Relaxed crystal structures

Nb2MnC2 (P-3m1), relaxed in r2SCAN:
{"group": "P-3m1", "cell": {"a": 3.14, "c": 7.179}, "sites": [["Mn", "1a", 0, 0, 0], ["C", "2d", "1/3", "2/3", 0.1659], ["Nb", "2d", "2/3", "1/3", 0.317]]}

Nb4MnC2 (Cmcm), relaxed in r2SCAN:
{"group": "Cmcm", "cell": {"a": 3.216, "b": 10.592, "c": 11.256}, "sites": [["Mn", "4c", 0, 0.3926, 0.25], ["C", "8f", 0, 0.1356, 0.0613], ["Nb", "4c", 0, 0.0742, 0.25], ["Nb", "8f", 0, 0.233, 0.6088], ["Nb", "4b", 0, 0.5, 0]]}

Nb2FeC (P63/mmc), relaxed in PBEsol:
{"group": "P6_3/mmc", "cell": {"a": 3.054, "c": 12.887}, "sites": [["Nb", "4f", "1/3", "2/3", 0.0989], ["Fe", "2d", "1/3", "2/3", 0.75], ["C", "2a", 0, 0, 0]]}

Nb5CrC5 (Cm), relaxed in r2SCAN:
{"group": "Cm", "cell": {"a": 5.461, "b": 9.328, "c": 5.448, "beta": 109.66}, "sites": [["Cr", "2a", 0.27, 0, 0.73], ["Nb", "2a", 0.742, 0, 0.2587], ["Nb", "4b", 0.2641, 0.1736, 0.2473], ["Nb", "4b", 0.741, 0.1766, 0.7408], ["C", "2a", 0.4998, 0, 0.4973], ["C", "4b", 0.4956, 0.1628, 0.9929], ["C", "4b", 0.0041, 0.165, 0.5014]]}

NbFeC (P4/nmm), relaxed in r2SCAN:
{"group": "P4/nmm", "origin": 2, "cell": {"a": 3.141, "c": 7.159}, "sites": [["Fe", "2c", 0.25, 0.25, 0.0765], ["C", "2c", 0.25, 0.25, 0.3523], ["Nb", "2c", 0.25, 0.25, 0.6547]]}

NbMnC (P4/nmm), relaxed in r2SCAN:
{"group": "P4/nmm", "origin": 2, "cell": {"a": 3.175, "c": 7.359}, "sites": [["Mn", "2c", 0.25, 0.25, 0.084], ["C", "2c", 0.25, 0.25, 0.3532], ["Nb", "2c", 0.25, 0.25, 0.6442]]}

NbCoC (P4/nmm), relaxed in r2SCAN:
{"group": "P4/nmm", "origin": 2, "cell": {"a": 3.121, "c": 7.095}, "sites": [["Co", "2c", 0.25, 0.25, 0.0797], ["C", "2c", 0.25, 0.25, 0.3531], ["Nb", "2c", 0.25, 0.25, 0.6568]]}

NbNiC (P4/nmm), relaxed in PBEsol:
{"group": "P4/nmm", "origin": 2, "cell": {"a": 3.105, "c": 6.938}, "sites": [["Ni", "2c", 0.25, 0.25, 0.0857], ["C", "2c", 0.25, 0.25, 0.3534], ["Nb", "2c", 0.25, 0.25, 0.6615]]}

Nb2CoC2 (I4/mmm), relaxed in r2SCAN:
{"group": "I4/mmm", "cell": {"a": 3.14, "c": 11.686}, "sites": [["Co", "2a", 0, 0, 0], ["C", "4e", 0, 0, 0.1628], ["Nb", "4e", 0, 0, 0.3452]]}

NbCoC (P4/mmm), relaxed in r2SCAN:
{"group": "P4/mmm", "cell": {"a": 3.085, "c": 3.762}, "sites": [["Co", "1a", 0, 0, 0], ["C", "1b", 0, 0, 0.5], ["Nb", "1d", 0.5, 0.5, 0.5]]}

Nb3CoC3 (P4/mmm), relaxed in r2SCAN:
{"group": "P4/mmm", "cell": {"a": 3.141, "c": 8.104}, "sites": [["Co", "1a", 0, 0, 0], ["C", "2g", 0, 0, 0.2333], ["Nb", "2h", 0.5, 0.5, 0.2212], ["Nb", "1b", 0, 0, 0.5], ["C", "1d", 0.5, 0.5, 0.5]]}

Nb8Co4C9 (C2/m), relaxed in PBEsol:
{"group": "C2/m", "cell": {"a": 8.84, "b": 8.833, "c": 6.342, "beta": 110.79}, "sites": [["C", "2a", 0, 0, 0], ["Co", "4i", 0.2167, 0, 0.0087], ["Co", "4g", 0, 0.2149, 0], ["Nb", "4i", 0.0865, 0, 0.3424], ["Nb", "4i", 0.5731, 0, 0.303], ["Nb", "8j", 0.3269, 0.2486, 0.3103], ["C", "4i", 0.3335, 0, 0.3316], ["C", "4i", 0.821, 0, 0.298], ["C", "8j", 0.08, 0.2515, 0.3221]]}

NbCrC (P4/nmm), relaxed in r2SCAN:
{"group": "P4/nmm", "origin": 2, "cell": {"a": 3.137, "c": 7.366}, "sites": [["Cr", "2c", 0.25, 0.25, 0.0801], ["C", "2c", 0.25, 0.25, 0.3525], ["Nb", "2c", 0.25, 0.25, 0.6459]]}

NbMnC (P4/nmm), relaxed in PBEsol:
{"group": "P4/nmm", "origin": 2, "cell": {"a": 3.101, "c": 7.066}, "sites": [["Mn", "2c", 0.25, 0.25, 0.0775], ["C", "2c", 0.25, 0.25, 0.3482], ["Nb", "2c", 0.25, 0.25, 0.6552]]}

NbNiC (P4/mmm), relaxed in PBEsol:
{"group": "P4/mmm", "cell": {"a": 3.104, "c": 10.367}, "sites": [["Ni", "1c", 0.5, 0.5, 0], ["Ni", "2g", 0, 0, 0.1131], ["C", "2g", 0, 0, 0.2916], ["Nb", "2h", 0.5, 0.5, 0.2837], ["Nb", "1b", 0, 0, 0.5], ["C", "1d", 0.5, 0.5, 0.5]]}

NbNiC (Pmma), relaxed in r2SCAN:
{"group": "Pmma", "cell": {"a": 4.406, "b": 20.866, "c": 4.437}, "sites": [["Ni", "2e", 0.25, 0, 0.6804], ["Ni", "4k", 0.25, 0.0572, 0.181], ["Ni", "4k", 0.25, 0.1124, 0.6885], ["Ni", "2f", 0.25, 0.5, 0.708], ["C", "4k", 0.25, 0.2012, 0.7509], ["Nb", "4k", 0.25, 0.1978, 0.2447], ["Nb", "4k", 0.25, 0.3056, 0.7475], ["C", "4k", 0.25, 0.3063, 0.2493], ["C", "4k", 0.25, 0.4109, 0.7529], ["Nb", "4k", 0.25, 0.4128, 0.2457]]}
